Relaxed structures: Fm-3m MgO(100) on Fm-3m CdO(100)

5 cells of MgO(100) on 4 of CdO(100), with [031] along [011]; the film is strained by +0.6% and +0.6% in the plane and −0.1% along its normal. The learned potential PET-MAD placed the film on the substrate, for up to three pairs of terminations. DFT then relaxed up to 6 Å on each side of the interface, with the rest of the substrate held and the rest of the film rigid, and the same atoms of each slab alone.

The interface (40 Cd, 45 Mg and 85 O atoms), relaxed in r2SCAN+rVV10:
170
Lattice="6.6548 0 0 0 6.6548 0 0 0 53.76" pbc="T T F"
Cd 1.665 1.662 6.618
Cd 4.992 1.662 6.618
O 0 3.326 6.611
O 3.327 3.326 6.611
Cd 1.665 4.989 6.618
Cd 4.992 4.989 6.618
O 0 6.654 6.611
O 3.327 6.654 6.611
Cd 3.325 3.325 8.942
Cd 6.652 3.325 8.942
Cd 3.325 6.653 8.942
Cd 6.652 6.653 8.942
O 1.66 1.662 8.954
O 4.987 1.662 8.954
O 1.66 4.989 8.954
O 4.987 4.989 8.954
O 0 0 11.282
O 3.327 0 11.282
Cd 1.664 1.664 11.282
Cd 4.991 1.664 11.282
O 0 3.327 11.282
O 3.327 3.327 11.282
Cd 1.664 4.991 11.282
Cd 4.991 4.991 11.282
Cd 0 0 13.635
Cd 3.327 0 13.635
O 1.664 1.664 13.635
O 4.991 1.664 13.635
Cd 0 3.327 13.635
Cd 3.327 3.327 13.635
O 1.664 4.991 13.635
O 4.991 4.991 13.635
O 0 0 15.988
O 3.327 0 15.988
Cd 1.664 1.664 15.988
Cd 4.991 1.664 15.988
O 0 3.327 15.988
O 3.327 3.327 15.988
Cd 1.664 4.991 15.988
Cd 4.991 4.991 15.988
Cd 0 0 18.341
Cd 3.327 0 18.341
O 1.664 1.664 18.341
O 4.991 1.664 18.341
Cd 0 3.327 18.341
Cd 3.327 3.327 18.341
O 1.664 4.991 18.341
O 4.991 4.991 18.341
O 0 0 20.694
O 3.327 0 20.694
Cd 1.664 1.664 20.694
Cd 4.991 1.664 20.694
O 0 3.327 20.694
O 3.327 3.327 20.694
Cd 1.664 4.991 20.694
Cd 4.991 4.991 20.694
Cd 0 0 23.046
Cd 3.327 0 23.046
O 1.664 1.664 23.046
O 4.991 1.664 23.046
Cd 0 3.327 23.046
Cd 3.327 3.327 23.046
O 1.664 4.991 23.046
O 4.991 4.991 23.046
O 3.332 0.033 25.398
O 0.018 0.05 25.371
Cd 1.678 1.66 25.402
Cd 4.98 1.671 25.402
O 3.326 3.298 25.398
O 6.64 3.281 25.37
Cd 1.68 4.982 25.363
Cd 4.977 5.003 25.363
O 1.571 4.755 27.613
O 5.084 5.232 27.612
Cd 6.517 3.376 27.677
Cd 0.145 6.61 27.677
Cd 3.506 0.048 27.797
Cd 3.157 3.292 27.798
O 1.755 1.37 27.952
O 4.907 1.965 27.953
Mg 1.94 1.051 30.222
Mg 4.732 2.297 30.222
O 3.973 0.297 30.293
O 2.7 3.052 30.29
O 0.009 1.675 30.404
O 5.36 4.313 30.415
O 1.314 5.691 30.414
Mg 0.695 3.712 30.475
Mg 3.338 5.002 30.454
Mg 5.978 6.294 30.477
Mg 3.98 0.364 32.475
O 2.012 1.026 32.471
Mg 0.01 1.676 32.477
O 4.662 2.324 32.471
Mg 2.694 2.986 32.475
O 0.698 3.674 32.502
Mg 5.33 4.305 32.493
O 3.337 5.002 32.491
Mg 1.345 5.7 32.493
O 5.977 6.332 32.503
O 3.997 0.344 34.583
Mg 2.005 1.016 34.582
O 0.01 1.676 34.58
Mg 4.669 2.335 34.582
O 2.677 3.007 34.583
Mg 0.682 3.673 34.581
O 5.335 4.331 34.58
Mg 3.337 5.003 34.582
O 1.34 5.674 34.58
Mg 5.992 6.333 34.581
Mg 4.003 0.345 36.676
O 2.006 1.01 36.676
Mg 0.01 1.676 36.676
O 4.668 2.341 36.676
Mg 2.672 3.007 36.676
O 0.676 3.672 36.676
Mg 5.334 4.338 36.676
O 3.337 5.003 36.676
Mg 1.341 5.668 36.676
O 5.999 6.334 36.676
O 4.003 0.345 38.767
Mg 2.006 1.01 38.767
O 0.01 1.676 38.767
Mg 4.668 2.341 38.767
O 2.672 3.007 38.767
Mg 0.676 3.672 38.767
O 5.334 4.338 38.767
Mg 3.337 5.003 38.767
O 1.341 5.668 38.767
Mg 5.999 6.334 38.767
Mg 4.003 0.345 40.857
O 2.006 1.01 40.857
Mg 0.01 1.676 40.857
O 4.668 2.341 40.857
Mg 2.672 3.007 40.857
O 0.676 3.672 40.857
Mg 5.334 4.338 40.857
O 3.337 5.003 40.857
Mg 1.341 5.668 40.857
O 5.999 6.334 40.857
O 4.001 0.344 42.933
O 0.008 1.675 42.933
O 2.67 3.006 42.933
O 5.332 4.337 42.933
O 1.339 5.668 42.933
Mg 2.004 1.009 42.95
Mg 4.666 2.34 42.95
Mg 0.673 3.671 42.95
Mg 3.335 5.002 42.95
Mg 5.997 6.333 42.95
Mg 4 0.343 45.039
O 2.003 1.009 45.02
Mg 0.007 1.674 45.039
O 4.665 2.34 45.02
Mg 2.669 3.005 45.039
O 0.672 3.671 45.02
Mg 5.331 4.336 45.039
O 3.334 5.002 45.02
Mg 1.338 5.667 45.039
O 5.996 6.333 45.02
O 4 0.343 47.139
Mg 2.003 1.008 47.12
O 0.007 1.674 47.139
Mg 4.665 2.339 47.12
O 2.669 3.005 47.139
Mg 0.672 3.67 47.12
O 5.331 4.336 47.139
Mg 3.334 5.001 47.12
O 1.338 5.667 47.139
Mg 5.996 6.332 47.12

The strained slab of Fm-3m MgO(100) alone (45 Mg and 45 O atoms), relaxed in r2SCAN+rVV10:
90
Lattice="6.6548 0 0 0 6.6548 0 0 0 30.24" pbc="T T F"
O 4.008 0.349 6.724
O 0.016 1.68 6.724
O 2.677 3.011 6.724
O 5.339 4.342 6.724
O 1.346 5.673 6.724
Mg 2.012 1.015 6.765
Mg 4.674 2.346 6.765
Mg 0.681 3.677 6.765
Mg 3.343 5.008 6.765
Mg 6.005 6.338 6.765
Mg 4.008 0.349 8.837
O 2.012 1.015 8.845
Mg 0.016 1.68 8.837
O 4.674 2.346 8.845
Mg 2.678 3.011 8.837
O 0.681 3.677 8.845
Mg 5.339 4.342 8.837
O 3.343 5.008 8.845
Mg 1.347 5.673 8.837
O 6.005 6.338 8.845
O 4.009 0.349 10.935
Mg 2.012 1.015 10.936
O 0.016 1.68 10.935
Mg 4.674 2.346 10.936
O 2.678 3.011 10.935
Mg 0.681 3.677 10.936
O 5.34 4.342 10.935
Mg 3.343 5.008 10.936
O 1.347 5.673 10.935
Mg 6.005 6.339 10.936
Mg 4.009 0.349 13.03
O 2.012 1.015 13.03
Mg 0.016 1.68 13.03
O 4.674 2.346 13.03
Mg 2.678 3.011 13.03
O 0.682 3.677 13.03
Mg 5.34 4.342 13.03
O 3.343 5.008 13.03
Mg 1.347 5.673 13.03
O 6.005 6.339 13.03
O 4.009 0.349 15.12
Mg 2.012 1.015 15.12
O 0.016 1.68 15.12
Mg 4.674 2.346 15.12
O 2.678 3.011 15.12
Mg 0.682 3.677 15.12
O 5.34 4.342 15.12
Mg 3.343 5.008 15.12
O 1.347 5.673 15.12
Mg 6.005 6.339 15.12
Mg 4.009 0.349 17.211
O 2.012 1.015 17.211
Mg 0.016 1.68 17.211
O 4.674 2.346 17.211
Mg 2.678 3.011 17.211
O 0.682 3.677 17.211
Mg 5.34 4.342 17.211
O 3.343 5.008 17.211
Mg 1.347 5.673 17.211
O 6.005 6.339 17.211
O 4.007 0.349 19.287
Mg 2.01 1.014 19.304
O 0.014 1.68 19.287
Mg 4.672 2.345 19.304
O 2.676 3.011 19.287
Mg 0.679 3.676 19.304
O 5.338 4.341 19.287
Mg 3.341 5.007 19.304
O 1.345 5.673 19.287
Mg 6.003 6.338 19.304
Mg 4.006 0.348 21.392
O 2.009 1.014 21.374
Mg 0.013 1.679 21.392
O 4.671 2.345 21.374
Mg 2.675 3.01 21.392
O 0.678 3.676 21.374
Mg 5.337 4.341 21.392
O 3.34 5.007 21.374
Mg 1.344 5.672 21.392
O 6.002 6.338 21.374
O 4.006 0.348 23.492
Mg 2.009 1.013 23.474
O 0.013 1.679 23.492
Mg 4.671 2.344 23.474
O 2.675 3.01 23.492
Mg 0.678 3.675 23.474
O 5.337 4.341 23.492
Mg 3.34 5.006 23.474
O 1.344 5.672 23.492
Mg 6.002 6.337 23.474
